Relaxed structures: amorphous Ge17Sb11Se72

A learned potential made each cell by melting and quenching, and DFT then relaxed it at 0 K.

A cell of the glass, with its volume free (Ge17Sb10Se70), relaxed in r2SCAN+rVV10:
97
Lattice="14.3662 0 0 0 14.3662 0 0 0 14.3662" pbc="T T T"
Se 12.804 12.677 0.126
Se 14.261 3.084 0.213
Se 9.558 4.948 0.179
Sb 5.164 8.046 0.271
Se 6.479 14.253 0.419
Ge 8.299 6.912 0.653
Se 10.191 1.295 0.978
Se 9.413 11.845 1.015
Ge 11.274 6.273 1.146
Se 1.516 4.442 1.264
Se 5.867 10.378 1.353
Ge 11.067 13.497 1.513
Ge 14.295 6.121 1.742
Se 9.983 8.173 1.773
Ge 8.074 0.851 1.914
Se 13.554 1.731 1.938
Se 6.399 6.509 1.969
Se 0.808 14.362 2.048
Se 7.03 2.914 2.44
Se 1.13 8.052 2.526
Se 3.285 7.017 2.565
Se 2.033 11.321 2.879
Se 12.412 5.347 3.01
Se 12.914 9.659 3.214
Se 5.791 9.856 3.619
Se 11.953 13.454 3.685
Se 8.144 13.724 3.756
Ge 3.887 11.188 4.235
Se 10.442 2.565 4.529
Ge 8.163 3.286 4.479
Se 4.669 13.442 4.507
Sb 1.457 0.039 4.615
Se 2.878 2.341 4.587
Ge 10.144 0.178 4.742
Se 8.24 5.617 4.812
Se 4.004 7.225 4.814
Sb 11.488 8.208 4.895
Sb 0.401 9.902 5.104
Se 10.069 10.456 5.126
Se 4.579 4.987 5.29
Se 0.492 5.377 5.362
Se 13.857 1.497 5.632
Ge 1.15 3.161 5.94
Se 13.809 12.224 5.968
Se 6.92 2.111 6.101
Se 3.376 10.376 6.457
Se 5.964 13.152 6.455
Se 7.148 8.402 6.627
Se 13.178 8.498 6.808
Se 8.754 10.042 7.005
Se 10.132 14.037 7.025
Sb 8.018 5.926 7.385
Se 5.164 5.332 7.464
Se 10.768 5.647 7.482
Sb 10.688 2.188 7.63
Ge 4.089 12.303 7.64
Se 2.518 14.081 7.764
Se 8.124 2.895 7.948
Sb 0.138 5.69 7.896
Ge 0.547 12.747 7.998
Se 1.53 3.471 8.25
Se 2.059 7.454 8.332
Se 11.276 11.046 9.147
Se 13.424 14.144 9.21
Se 0.833 10.876 9.397
Se 7.521 13.874 9.464
Ge 11.2 5.713 9.828
Sb 7.025 11.321 9.752
Se 4.424 11.526 9.843
Se 8.932 8.16 9.87
Se 4.151 2.085 10.215
Se 10.334 2.345 10.276
Se 12.702 7.484 10.364
Se 5.595 5.556 10.523
Ge 11.009 9.184 10.508
Se 12.221 3.708 10.62
Ge 2.393 7.224 10.653
Sb 13.21 12.019 10.675
Se 4.717 7.664 11.048
Se 9.234 6.163 11.088
Ge 3.992 4.063 11.508
Se 1.813 5.072 11.495
Ge 8.14 13.648 11.737
Se 10.507 13.599 11.981
Sb 4.104 0.223 12.052
Se 1.58 13.718 12.099
Se 1.28 8.691 12.227
Se 7.253 11.546 12.369
Se 11.308 9.545 12.829
Se 3.093 10.17 12.793
Se 7.152 1.138 12.935
Se 7.373 8.037 13.171
Ge 10.823 11.773 13.48
Se 4.75 3.652 13.722
Se 2.12 12.09 13.712
Se 3.263 1.85 13.927
Se 13.129 6.766 14.136

A cell of the glass, with its volume free (Ge17Sb12Se73), relaxed in r2SCAN+rVV10:
102
Lattice="14.5894 0 0 0 14.5894 0 0 0 14.5894" pbc="T T T"
Se 12.186 5.781 0.14
Se 9.743 1.55 0.265
Se 2.722 10.459 0.299
Se 10.245 12.103 0.51
Se 6.39 12.131 0.561
Se 3.936 5.494 1.034
Se 8.285 5.818 1.04
Se 1.833 4.433 1.096
Se 13.851 8.321 1.103
Se 13.584 2.181 1.477
Ge 5.158 3.444 1.488
Sb 8.379 10.562 1.457
Se 8.074 0.517 1.562
Se 5.216 8.488 1.774
Ge 10.534 5.817 1.89
Sb 2.357 8.424 1.896
Ge 11.246 2.061 2.053
Sb 4.508 11.18 2.09
Ge 9.594 13.455 2.352
Se 3.598 2.139 2.702
Se 3.252 13.394 2.731
Sb 0.43 11.778 2.823
Se 10.385 7.956 2.975
Se 6.863 3.69 3.14
Ge 12.63 8.755 3.164
Se 10.777 4.008 3.431
Se 11.237 0.146 3.502
Se 0.304 6.024 3.63
Se 6.282 8.04 3.743
Se 12.582 11.027 3.687
Se 14.071 2.395 3.802
Se 8.651 11.793 3.757
Se 1.865 9.904 3.972
Ge 5.448 2.11 4.2
Se 6.499 14.574 4.251
Se 1.01 0.781 4.502
Se 3.932 6.487 4.567
Ge 4.534 13.329 4.782
Se 13.661 7.601 4.948
Se 0.011 13.288 4.94
Se 1.897 5.241 5.128
Se 5.315 11.12 5.159
Se 4.571 2.79 6.299
Se 12.654 4.731 6.488
Se 7.992 4.658 6.738
Ge 4.316 7.389 6.744
Se 3.508 14.256 6.741
Se 6.535 8.315 6.884
Sb 11.733 13.62 6.858
Se 10.224 10.139 7.068
Se 9.49 12.348 7.321
Se 7.753 0.763 7.414
Se 2.344 12.345 7.44
Ge 6.63 2.86 7.505
Se 2.68 8.916 7.472
Sb 11.21 6.437 7.846
Sb 4.43 10.851 7.82
Ge 6.92 6.293 8.123
Se 13.291 12.051 8.279
Se 11 1.062 8.397
Se 4.613 5.72 8.477
Se 13.149 8.163 8.523
Ge 13.192 3.853 8.605
Ge 11.901 10.197 8.771
Se 0.777 4.84 8.896
Se 13.277 1.504 8.985
Se 7.68 10.931 9.58
Ge 7.062 0.711 9.692
Se 6.155 2.937 9.822
Se 11.49 4.896 9.914
Se 1.865 1.354 10.023
Se 8.3 6.692 9.962
Se 5.21 13.868 10.049
Ge 1.359 3.513 10.738
Se 3.725 10.016 10.671
Se 8.98 0.05 10.934
Sb 6.655 8.648 10.906
Se 11.067 10.197 11.015
Sb 3.165 7.256 11.148
Se 0.281 9.899 11.062
Ge 6.555 12.234 11.135
Se 1.976 12.782 11.489
Sb 12.859 8.418 11.788
Se 3.251 4.374 11.917
Se 12.668 13.025 11.924
Ge 1.298 0.313 12.103
Se 14.331 3.687 12.487
Se 5.125 10.82 12.472
Se 9.876 7.38 12.638
Se 5.188 7.142 12.669
Se 7.845 13.486 12.68
Se 13.594 0.417 12.838
Sb 0.061 11.664 12.942
Se 1.295 7.359 13.105
Se 8.178 8.898 13.053
Sb 8.716 5.104 13.202
Ge 1.476 5.031 13.417
Se 11.098 4.079 13.51
Se 5.739 2.511 13.932
Se 4.553 0.491 14.004
Se 2.289 1.088 14.14
Se 12.518 9.646 14.183

A cell of the glass, with its volume free (Ge17Sb10Se71), relaxed in r2SCAN+rVV10:
98
Lattice="14.4559 0 0 0 14.4559 0 0 0 14.4559" pbc="T T T"
Se 2.041 3.253 0.12
Ge 3.397 10.763 0.091
Se 3.116 6.781 0.193
Se 5.067 1.3 0.253
Se 9.073 3.979 0.3
Sb 8.183 1.263 0.458
Se 5.716 10.49 0.458
Sb 4.38 4.533 0.652
Ge 0.018 9.58 0.7
Sb 5.655 13.173 0.894
Se 8.216 13.104 1.055
Se 6.861 6.329 1.344
Se 10.321 1.741 1.776
Se 9.788 8.229 1.808
Se 2.095 9.803 1.93
Se 0.486 13.075 1.905
Se 10.996 6.252 1.974
Sb 3.237 0.901 2.117
Se 13.748 2.236 2.171
Se 0.361 5.874 2.508
Sb 5.234 8.142 2.475
Se 10.979 13.905 2.525
Se 12.965 9.592 2.556
Ge 13.232 0.001 2.822
Ge 12.901 7.229 3.053
Se 4.871 13.573 3.272
Ge 6.701 5.201 3.471
Se 6.343 2.835 3.567
Se 3.989 2.887 3.715
Se 6.897 9.763 3.672
Sb 0.648 11.647 4.111
Ge 14.158 2.838 4.438
Se 4.869 6.352 4.403
Se 0.872 4.891 4.604
Se 8.642 5.481 4.837
Se 1.224 1.067 5.12
Se 11.912 2.756 5.212
Se 10.152 10.048 5.168
Se 13.845 14.026 5.201
Se 12.181 7.061 5.305
Se 2.915 12.247 5.322
Se 1.36 8.533 5.354
Se 9.676 12.464 5.64
Sb 6.448 9.134 6.114
Ge 13.687 8.492 6.442
Se 12.713 10.689 6.596
Se 6.259 11.765 6.647
Se 7.29 5.047 6.741
Se 8.995 8.962 6.836
Se 3.277 5.899 7.374
Ge 12.214 3.442 7.467
Ge 2.167 11.591 7.498
Se 8.377 12.29 7.515
Se 7.956 2.991 7.603
Ge 2.093 7.924 7.562
Se 0.123 3.574 7.729
Se 10.953 5.4 7.93
Sb 4.808 14.38 7.87
Se 14.337 11.648 8.136
Se 3.931 2.389 8.156
Se 3.345 9.722 8.421
Se 0.267 1.329 8.509
Se 14.378 7.611 8.535
Se 11.271 1.966 9.079
Ge 9.695 3.749 9.097
Se 6.91 7.332 9.117
Se 2.935 13.13 9.171
Sb 4.84 5.627 9.475
Ge 2.183 2.029 9.722
Se 10.465 9.74 9.913
Se 6.389 0.115 9.965
Se 6.373 9.477 10.013
Se 11.609 13.212 10.594
Se 1.633 4.113 10.705
Se 3.219 7.125 10.724
Se 9.019 4.667 11.154
Ge 8.421 9.837 11.182
Se 5.96 12.685 11.334
Ge 11.722 11.007 11.485
Se 14.024 10.368 11.619
Se 13.505 14.227 11.562
Se 2.924 0.894 11.652
Se 8.083 12.006 12.13
Ge 2.976 3.151 12.424
Se 9.153 0.942 12.493
Se 2.879 9.754 12.515
Se 5.157 4.145 12.587
Ge 9.957 3.138 12.738
Se 12.368 3.17 12.726
Sb 4.599 7.833 12.767
Se 8.465 8.073 12.788
Se 12.088 7.391 13.015
Se 12.808 0.986 13.434
Se 10.73 11.072 13.676
Se 14.332 11.463 13.669
Ge 10.388 8.733 13.999
Se 14.222 7.427 14.114
Se 3.221 13.068 14.214

A cell of the glass, with its volume free (Ge17Sb12Se73), relaxed in r2SCAN+rVV10:
102
Lattice="14.6914 0 0 0 14.6914 0 0 0 14.6914" pbc="T T T"
Se 9.316 6.085 0.222
Sb 12.59 1.484 0.305
Se 5.911 6.328 0.294
Ge 3.806 7.404 0.342
Sb 6.705 12.539 0.355
Se 13.407 12.824 0.622
Se 10.557 14.643 0.572
Se 10.791 10.045 0.698
Ge 0.964 12.169 0.98
Se 3.119 3.518 1.654
Se 7.289 9.263 1.659
Sb 6.965 3.435 1.844
Se 12.626 6.543 1.809
Se 4.814 1.937 1.965
Se 1.048 10.052 2.048
Se 2.417 13.712 2.065
Ge 9.177 10.513 2.394
Se 2.824 7.255 2.5
Se 8.363 12.743 2.526
Se 12.484 12.159 2.692
Sb 11.039 14.322 3.099
Ge 3.737 5.164 3.257
Se 13.121 1.323 3.392
Sb 14.331 5.341 3.412
Se 6.081 5.359 3.441
Se 8.172 2.193 3.779
Se 4.999 11.469 4
Ge 2.798 12.393 4.003
Se 9.954 3.759 4.101
Se 10.156 9.61 4.323
Se 1.025 10.873 4.262
Se 9.197 5.904 4.63
Se 0.051 7.628 4.577
Se 2.618 5.276 5.384
Se 13.341 0.352 5.517
Se 12.864 4.635 5.465
Se 5.861 8.225 5.511
Se 4.957 2.164 5.572
Sb 8.608 11.087 5.833
Se 2.894 13.66 6.006
Ge 4.963 12.49 6.153
Ge 13.627 6.681 6.439
Se 10.825 12.233 6.415
Se 6.899 13.827 6.454
Ge 3.194 3.321 6.6
Se 11.529 1.191 6.804
Se 8.826 6.071 6.944
Sb 6.201 6.046 6.961
Se 1.149 2.199 7.189
Se 11.867 8.026 7.212
Se 8.35 2.071 7.39
Ge 6.143 9.273 7.612
Se 0.698 10.499 7.725
Sb 5.919 1.191 7.792
Se 8.439 9.79 8.041
Se 4.608 11.044 8.005
Se 0.264 5.848 8.261
Se 2.237 7.054 8.578
Sb 12.931 10.064 8.565
Sb 10.545 13.556 8.638
Se 13.198 13.734 8.703
Se 3.929 3.815 8.824
Se 12.224 2.076 8.941
Se 5.674 7.525 9.098
Se 11.004 4.047 9.247
Ge 1.996 2.521 9.371
Ge 8.852 2.994 9.512
Ge 1.334 9.062 9.5
Se 7.19 4.55 9.957
Se 2.357 0.299 10.06
Se 10.318 11.451 10.269
Se 13.978 8.736 10.589
Se 13.768 12.421 10.578
Se 3.162 9.919 10.818
Se 6.22 13.531 10.794
Se 9.473 6.648 10.88
Se 0.837 3.86 10.963
Se 9.14 1.437 11.357
Se 11.757 12.536 11.799
Se 5.223 2.307 11.887
Ge 3.52 0.651 12.094
Ge 6.993 0.697 12.054
Se 11.068 7.817 12.158
Se 4.48 13.13 12.34
Se 13.142 1.087 12.47
Sb 8.17 5.054 12.495
Se 12.776 6.235 12.538
Se 7.773 9.759 12.521
Se 6.125 6.67 12.625
Ge 0.321 2.48 12.811
Ge 2.37 9.948 13.042
Se 8.43 11.868 13.221
Se 2.449 6.583 13.269
Se 1.5 12.142 13.342
Se 0.828 8.238 13.62
Se 2.09 1.245 13.89
Se 7.333 0.314 14.389
Sb 8.941 8.515 14.501
Se 4.234 9.702 14.499
Se 0.02 4.083 14.583
Ge 12.5 5.108 14.624
Se 10.868 3.408 14.687

A cell of the glass, with its volume free (Ge17Sb10Se71), relaxed in r2SCAN+rVV10:
98
Lattice="14.5877 0 0 0 14.5877 0 0 0 14.5877" pbc="T T T"
Ge 14.424 0.041 0.144
Se 10.013 5.689 0.178
Se 3.335 10.566 0.213
Sb 11.861 10.63 0.273
Se 14.099 5.543 0.439
Ge 1.076 11.239 0.408
Ge 10.791 1.21 0.596
Ge 8.462 4.075 0.934
Se 10.195 13.515 0.927
Sb 3.034 8.081 1.142
Se 13.079 1.7 1.186
Se 14.51 9.481 1.597
Se 0.435 13.041 1.807
Se 4.348 14.318 1.912
Sb 8.854 9.053 2.078
Se 5.066 1.929 2.21
Se 9.401 2.289 2.18
Se 10.904 6.041 2.332
Se 7.456 11.269 2.26
Se 7.09 5.179 2.539
Se 11.132 10.088 2.696
Se 2.558 5.034 2.921
Se 4.821 8.422 2.982
Sb 2.791 2.474 3.377
Ge 8.958 5.983 3.76
Sb 4.25 10.841 3.802
Se 13.779 6.48 3.853
Se 11.718 14.201 3.945
Se 8.446 8.158 4.526
Ge 7.682 11.873 4.528
Se 7.686 14.264 4.539
Se 0.867 7.775 4.848
Se 0.593 11.567 4.842
Se 13.058 3.137 4.966
Ge 3.274 5.274 5.168
Se 0.955 13.885 5.205
Se 9.24 4.278 5.432
Se 12.004 6.811 5.383
Ge 9.851 13.844 5.393
Se 5.161 6.692 5.529
Se 5.977 10.789 5.743
Ge 12.38 0.974 5.769
Se 3.663 3.025 5.791
Se 2.495 10.547 5.767
Se 9.649 11.507 5.797
Ge 11.535 4.565 6.074
Se 1.567 6.3 6.531
Se 14.182 14.535 6.978
Se 10.422 0.803 7.123
Se 5.066 5.848 7.759
Se 8.387 7.587 7.787
Se 0.692 3.507 8.101
Se 5.159 13.539 8.07
Sb 7.481 5.153 8.312
Se 11.29 4.114 8.428
Se 4.401 9.415 8.393
Se 0.719 9.044 8.5
Se 14.325 11.097 8.979
Se 10.717 10.464 9.072
Sb 10.575 7.843 9.226
Ge 5.25 11.508 9.282
Ge 13.448 4.076 9.5
Se 7.531 11.011 9.597
Se 2.644 8.894 9.851
Se 1.77 14.543 9.852
Ge 1.236 2.221 10.044
Se 8.371 2.247 10.232
Sb 4.328 14.509 10.344
Sb 6.957 8.563 10.442
Se 2.808 5.549 10.451
Se 12.589 10.586 10.482
Se 6.386 5.335 10.693
Se 13.463 6.14 10.696
Se 13.657 2.28 11.046
Se 3.024 3.329 11.24
Se 3.975 12.082 11.203
Se 9.293 7.78 11.447
Se 9.851 13.445 11.513
Sb 8.525 4.403 11.788
Ge 0.957 6.023 11.856
Ge 8.886 0.915 12.081
Se 1.188 8.225 12.743
Se 6.155 9.65 12.737
Se 0.545 11.848 12.732
Se 13.424 13.46 12.909
Se 10.673 2.184 13.046
Se 6.75 12.903 13.461
Se 7.018 0.687 13.587
Ge 9.065 12.611 13.596
Se 6.939 3.695 13.742
Se 11.985 8.262 13.704
Se 9.512 10.336 13.687
Se 1.254 4.602 13.752
Se 1.832 1.273 14.167
Se 4.575 6.676 14.162
Se 6.589 7.852 14.188
Se 3.479 14.216 14.289
Ge 14.147 7.854 14.432

A cell of the glass, with its volume free (Ge17Sb12Se73), relaxed in r2SCAN+rVV10:
102
Lattice="14.5967 0 0 0 14.5967 0 0 0 14.5967" pbc="T T T"
Se 5.013 2.092 0.762
Se 7.205 13.52 0.816
Se 6.138 7.578 0.91
Se 2.96 5.35 1.088
Se 12.243 11.036 1.341
Se 11.256 14.335 1.292
Se 8.547 2.661 1.432
Se 10.687 7.771 1.381
Se 1.215 9.115 1.552
Ge 6.84 1.036 1.889
Se 0.067 13.831 1.894
Ge 4.8 4.163 1.962
Se 6.8 5.587 1.963
Se 12.257 3.43 2.11
Se 2.289 13.079 2.217
Ge 10.566 1.788 2.281
Ge 12.196 9.059 2.708
Se 4.721 10.709 2.772
Se 14.319 7.914 2.921
Ge 2.348 10.698 2.94
Se 2.406 2.218 3.32
Sb 5.408 8.187 3.334
Se 8.74 12.399 3.468
Sb 11.133 13.423 3.734
Se 9.764 5.459 3.756
Se 12.031 6.018 4.144
Se 7.769 8.991 4.131
Se 6.176 0.824 4.173
Se 4.129 3.608 4.2
Se 10.521 1.221 4.581
Se 0.513 2.834 4.6
Se 0.627 5.211 4.56
Se 11.41 9.764 4.85
Ge 7.456 13.63 5.016
Ge 8.475 6.953 5.094
Se 1.467 10.542 5.155
Se 6.724 5.482 5.519
Se 2.401 8.396 5.638
Ge 11.735 7.636 5.871
Se 6.082 11.921 6.022
Sb 3.138 13.216 6
Se 0.727 14.377 6.187
Se 4.576 8.606 6.408
Ge 14.285 5.32 6.771
Se 12.467 3.827 6.93
Se 8.52 14.446 6.981
Se 9.759 7.254 7.11
Se 13.736 7.618 7.136
Sb 2.304 2.478 7.176
Se 4.38 0.442 7.397
Se 6.201 2.89 7.476
Se 7.699 4.663 7.675
Se 12.078 13.111 7.687
Se 4.194 4.164 7.892
Se 8.87 10.61 7.936
Ge 7.439 12.532 7.897
Se 2.787 11.806 8.146
Se 0.684 0.612 8.386
Se 1.151 4.674 8.49
Sb 4.529 9.254 8.997
Ge 10.763 11.588 8.968
Se 2.324 7.949 9.122
Se 10.725 1.886 9.28
Sb 12.989 3.321 9.439
Se 12.239 9.769 9.525
Se 6.324 7.344 9.674
Sb 3.852 13.681 9.692
Ge 11.715 14.397 9.676
Se 6.388 12.822 9.992
Se 11.806 5.597 10.081
Sb 7.43 1.437 10.199
Se 8.081 3.981 10.493
Sb 5.468 4.462 10.76
Se 10.105 13.001 10.758
Se 13.805 14.228 10.879
Se 4.991 1.773 11.04
Se 1.369 10.861 11.339
Sb 9.382 8.332 11.488
Se 3.771 11.294 11.504
Sb 1.578 7.546 11.569
Se 6.822 8.576 11.637
Se 13.003 10.657 11.574
Se 2.424 5.001 11.797
Ge 11.461 5.208 12.376
Se 8.361 0.777 12.598
Se 11.314 2.85 12.833
Se 12.833 8.724 12.93
Se 9.503 6.304 13.145
Se 3.575 8.192 13.1
Se 12.898 13.984 13.093
Se 6.005 5.048 13.234
Se 9.309 10.312 13.222
Se 2.384 14.546 13.225
Se 6.41 14.225 13.311
Ge 3.826 5.859 13.52
Se 1.009 11.013 13.704
Se 13.359 5.677 13.774
Sb 3.293 12.243 14.011
Ge 0.251 0.168 14.245
Se 0.516 2.519 14.213
Ge 12.956 3.434 14.435
Ge 11.134 9.506 14.455
